Relaxed crystal structures

V2MoO6 (P42/mnm), relaxed in r2SCAN+U:
{"group": "P4_2/mnm", "cell": {"a": 4.527, "c": 9.125}, "sites": [["V", "4e", 0, 0, 0.334], ["Mo", "2a", 0, 0, 0], ["O", "4f", 0.304, 0.304, 0], ["O", "8j", 0.2991, 0.2991, 0.3311]]}
